Relaxed structures: bilayer Mg3Si2O5(OH)4

The layers stand free in vacuum.

One layer alone (4 H, 3 Mg, 9 O and 2 Si atoms), relaxed in r2SCAN+rVV10:
18
Lattice="5.3142 0 0 -2.6571 4.6023 0 0 0 27" pbc="T T F"
H 3.535 0 14.553
H 0.889 1.541 14.553
H -1.768 3.062 14.553
O 3.542 0 15.508
O 0.886 1.535 15.508
O -1.771 3.067 15.508
Mg 1.771 0 16.542
Mg -0.886 1.534 16.542
Mg 1.771 3.068 16.542
O 0 0 17.602
O 2.657 1.534 17.642
O 0 3.068 17.642
H 0 0 18.562
Si 2.657 1.534 19.262
Si 0 3.068 19.262
O 2.623 0 19.81
O -1.312 2.272 19.81
O 1.346 2.33 19.81
